Relaxed structures from a DFT study of Al(CH3) adsorbed on Al-terminated γ-TiAl(110)

They can include metastable forms and reference structures, such as a clean host or a free molecule. Learned potentials proposed many of the starting structures, and made any amorphous part.

A slab (Al49CH3Ti36), relaxed in rev-vdW-DF2 with the first 48 atoms held:
89
Lattice="12.1905 0 0 -4.0635 11.2331 0 0 0 27.5" pbc="T T F"
Al 0 1.404 6
Al 4.064 1.404 6
Al 8.127 1.404 6
Al 0 4.212 6
Al 4.064 4.212 6
Al 8.127 4.212 6
Al 0 7.021 6
Al 4.064 7.021 6
Al 8.127 7.021 6
Al 0 9.829 6
Al 4.064 9.829 6
Al 8.127 9.829 6
Ti 2.032 0 7.404
Ti 6.095 0 7.404
Ti 10.159 0 7.404
Ti 2.032 2.808 7.404
Ti 6.095 2.808 7.404
Ti 10.159 2.808 7.404
Ti -2.032 5.617 7.404
Ti 2.032 5.617 7.404
Ti 6.095 5.617 7.404
Ti -2.032 8.425 7.404
Ti 2.032 8.425 7.404
Ti 6.095 8.425 7.404
Al 0 1.404 8.808
Al 4.064 1.404 8.808
Al 8.127 1.404 8.808
Al 0 4.212 8.808
Al 4.064 4.212 8.808
Al 8.127 4.212 8.808
Al 0 7.021 8.808
Al 4.064 7.021 8.808
Al 8.127 7.021 8.808
Al 0 9.829 8.808
Al 4.064 9.829 8.808
Al 8.127 9.829 8.808
Ti 2.032 0 10.212
Ti 6.095 0 10.212
Ti 10.159 0 10.212
Ti 2.032 2.808 10.212
Ti 6.095 2.808 10.212
Ti 10.159 2.808 10.212
Ti -2.032 5.617 10.212
Ti 2.032 5.617 10.212
Ti 6.095 5.617 10.212
Ti -2.032 8.425 10.212
Ti 2.032 8.425 10.212
Ti 6.095 8.425 10.212
Al 0.006 1.419 11.642
Al 4.064 1.409 11.643
Al 8.122 1.385 11.629
Al -0.006 4.213 11.639
Al 4.072 4.215 11.637
Al 8.125 4.197 11.611
Al -0.008 7.018 11.637
Al 4.069 7.02 11.638
Al 8.129 7.036 11.612
Al 0 9.824 11.643
Al 4.058 9.814 11.642
Al 8.133 9.848 11.63
Ti 10.159 0 13.045
Ti 6.125 2.794 13.035
Ti 10.116 2.799 13.039
Ti 2.033 5.617 12.997
Ti 6.172 5.618 13.014
Ti 10.081 5.615 13.014
Ti -2.061 8.438 13.036
Ti 6.136 8.434 13.039
Ti 2.037 0.031 13.056
Ti 2.045 2.85 13.093
Ti 2.02 8.383 13.093
Ti 2.026 11.202 13.056
Al 4.181 7.011 14.35
Al -0.016 1.428 14.367
Al 4.088 1.414 14.376
Al 8.12 1.378 14.366
Al -0.119 4.222 14.351
Al 4.188 4.225 14.353
Al 8.121 4.198 14.362
Al -0.122 7.006 14.353
Al 8.131 7.035 14.362
Al -0.024 9.818 14.376
Al 4.08 9.805 14.368
Al 8.134 9.854 14.366
Al 2.032 5.607 15.577
C 2.04 5.589 17.549
H 1.862 4.568 17.922
H 3.007 5.931 17.948
H 1.253 6.241 17.956

A slab (Al49CH3Ti36), relaxed in rev-vdW-DF2 with the first 48 atoms held:
89
Lattice="12.1905 0 0 -4.0635 11.2331 0 0 0 27.5" pbc="T T F"
Al 0 1.404 6
Al 4.064 1.404 6
Al 8.127 1.404 6
Al 0 4.212 6
Al 4.064 4.212 6
Al 8.127 4.212 6
Al 0 7.021 6
Al 4.064 7.021 6
Al 8.127 7.021 6
Al 0 9.829 6
Al 4.064 9.829 6
Al 8.127 9.829 6
Ti 2.032 0 7.404
Ti 6.095 0 7.404
Ti 10.159 0 7.404
Ti 2.032 2.808 7.404
Ti 6.095 2.808 7.404
Ti 10.159 2.808 7.404
Ti -2.032 5.617 7.404
Ti 2.032 5.617 7.404
Ti 6.095 5.617 7.404
Ti -2.032 8.425 7.404
Ti 2.032 8.425 7.404
Ti 6.095 8.425 7.404
Al 0 1.404 8.808
Al 4.064 1.404 8.808
Al 8.127 1.404 8.808
Al 0 4.212 8.808
Al 4.064 4.212 8.808
Al 8.127 4.212 8.808
Al 0 7.021 8.808
Al 4.064 7.021 8.808
Al 8.127 7.021 8.808
Al 0 9.829 8.808
Al 4.064 9.829 8.808
Al 8.127 9.829 8.808
Ti 2.032 0 10.212
Ti 6.095 0 10.212
Ti 10.159 0 10.212
Ti 2.032 2.808 10.212
Ti 6.095 2.808 10.212
Ti 10.159 2.808 10.212
Ti -2.032 5.617 10.212
Ti 2.032 5.617 10.212
Ti 6.095 5.617 10.212
Ti -2.032 8.425 10.212
Ti 2.032 8.425 10.212
Ti 6.095 8.425 10.212
Al 0 1.407 11.633
Al 4.063 1.403 11.637
Al 8.128 1.402 11.637
Al 0.001 4.214 11.636
Al 4.064 4.213 11.636
Al 8.126 4.211 11.636
Al -0.001 7.022 11.637
Al 4.065 7.023 11.637
Al 8.127 7.019 11.633
Al -0.002 9.829 11.638
Al 4.066 9.829 11.639
Al 8.127 9.829 11.633
Ti 2.034 2.81 13.047
Ti 6.094 2.805 13.05
Ti 10.158 2.809 13.047
Ti -2.032 5.615 13.047
Ti 2.034 5.62 13.05
Ti 6.093 5.615 13.047
Ti -2.042 8.426 13.049
Ti -2.042 11.232 13.049
Ti 2.031 8.428 13.053
Ti 6.107 8.427 13.05
Ti 2.031 11.23 13.053
Ti 6.107 11.231 13.051
Al 0 1.412 14.358
Al 4.06 1.401 14.369
Al 8.13 1.401 14.368
Al 0.001 4.215 14.366
Al 4.064 4.213 14.368
Al 8.126 4.21 14.367
Al -0.004 7.023 14.369
Al 4.068 7.024 14.369
Al 8.126 7.014 14.36
Al -0.01 9.829 14.371
Al 4.072 9.829 14.371
Al 8.13 9.827 14.406
H 7.181 10.101 17.024
H -3.268 10.554 17.046
H 8.439 8.844 17.27
C 8.16 9.889 17.492
Al 8.05 10.205 19.478
